Relaxed surfaces of NbAl2 (P63/mmc)

Miller indices refer to the conventional cell with roughly a = 5.2 Å, c = 8.4 Å. A slab's termination, or an adsorbate's site, needn't be the most stable one. Unless it was free, the lattice is the bulk crystal's, which may come from another functional.

A (0001) slab (16 Al and 8 Nb atoms), relaxed in RPBE with the first 12 atoms held:
24
Lattice="5.1686 0 0 -2.5843 4.4761 0 0 0 30.0362" pbc="T T F"
Al 0 0 6.299
Nb 0 2.984 6.396
Nb 2.584 1.492 7.309
Al 0 1.521 8.717
Al -1.267 3.715 8.717
Al 1.267 3.715 8.717
Nb 2.584 1.492 10.349
Al 0 0 10.873
Nb 0 2.984 11.396
Al 1.328 0.767 12.977
Al 3.84 0.767 12.977
Al 2.584 2.942 12.977
Nb 0 2.984 14.521
Al 0 0 15.081
Nb 2.584 1.492 15.607
Al 0 1.536 17.187
Al -1.254 3.708 17.187
Al 1.254 3.708 17.187
Nb 2.584 1.492 18.714
Al 0 0 19.294
Nb 0 2.984 19.795
Al 1.318 0.761 21.422
Al 3.851 0.761 21.422
Al 2.584 2.954 21.422

A (0001) slab (16 Al and 8 Nb atoms), relaxed in RPBE with the first 12 atoms held:
24
Lattice="5.1686 0 0 -2.5843 4.4761 0 0 0 30.0362" pbc="T T F"
Al 1.318 0.761 6.113
Al 3.851 0.761 6.113
Al 2.584 2.954 6.113
Nb 0 2.984 7.737
Al 0 0 8.241
Nb 2.584 1.492 8.815
Al 0 1.534 10.349
Al -1.256 3.709 10.349
Al 1.256 3.709 10.349
Nb 2.584 1.492 11.931
Al 0 0 12.454
Nb 0 2.984 12.977
Al 1.329 0.767 14.557
Al 3.839 0.767 14.557
Al 2.584 2.941 14.557
Nb 0 2.984 16.089
Al 0 0 16.686
Nb 2.584 1.492 17.143
Al 0 1.522 18.81
Al -1.266 3.715 18.81
Al 1.266 3.715 18.81
Nb 2.584 1.492 20.213
Nb 0 2.984 21.122
Al 0 0 21.228

A (0001) slab with S added as an adsorbate (48 Al, 24 Nb and 1 S atoms), relaxed in RPBE with the first 36 atoms held:
73
Lattice="0 8.9522 0 -7.7529 4.4761 0 0 0 30.0362" pbc="T T F"
Al -1.318 0.761 6.113
Al -2.584 2.954 6.113
Al -6.435 5.237 6.113
Al -3.902 5.237 6.113
Al -1.266 5.237 6.113
Al -5.169 7.43 6.113
Al 0 7.43 6.113
Al -6.487 9.713 6.113
Al -3.851 9.713 6.113
Nb -5.169 2.984 7.737
Nb 0 2.984 7.737
Nb -2.584 7.46 7.737
Al 0 0 8.241
Al -2.584 4.476 8.241
Al -5.169 8.952 8.241
Nb -2.584 1.492 8.815
Nb -5.169 5.968 8.815
Nb 0 5.968 8.815
Al 0 1.534 10.349
Al -6.425 3.709 10.349
Al -3.913 3.709 10.349
Al -1.256 3.709 10.349
Al -2.584 6.01 10.349
Al -6.497 8.185 10.349
Al -3.84 8.185 10.349
Al -1.328 8.185 10.349
Al -5.169 10.486 10.349
Nb -2.584 1.492 11.931
Nb -5.169 5.968 11.931
Nb 0 5.968 11.931
Al 0 0 12.454
Al -2.584 4.476 12.454
Al -5.169 8.952 12.454
Nb -5.169 2.984 12.977
Nb 0 2.984 12.977
Nb -2.584 7.46 12.977
Al -1.331 0.772 14.558
Al -2.586 2.946 14.568
Al -6.424 5.246 14.564
Al -3.913 5.246 14.564
Al -1.253 5.248 14.558
Al -5.169 7.417 14.558
Al -6.498 9.723 14.563
Al -3.839 9.723 14.563
Al -7.751 11.898 14.568
Nb -5.169 2.986 16.1
Nb -7.75 7.466 16.12
Nb -2.587 7.466 16.12
Al -0.024 0.016 16.695
Al -2.561 4.492 16.695
Al -5.169 8.937 16.682
Nb -2.581 1.499 17.141
Nb -5.169 5.978 17.12
Nb -0.003 5.976 17.141
Al -3.887 3.705 18.778
Al -1.245 3.723 18.847
Al -6.471 8.19 18.814
Al -3.866 8.19 18.814
Al -1.339 8.199 18.847
Al -5.169 10.49 18.765
Al -6.45 12.657 18.778
Al -7.747 5.996 18.858
Al -2.59 5.996 18.858
Nb -5.169 5.86 20.233
Nb -7.731 10.429 20.246
Nb -2.606 10.429 20.246
Nb -5.169 3.065 21.086
Al -2.506 4.416 21.222
Nb -7.601 7.508 21.177
Nb -2.736 7.508 21.177
Al -0.078 8.892 21.222
Al -5.169 9.267 21.252
S -5.169 7.223 22.366
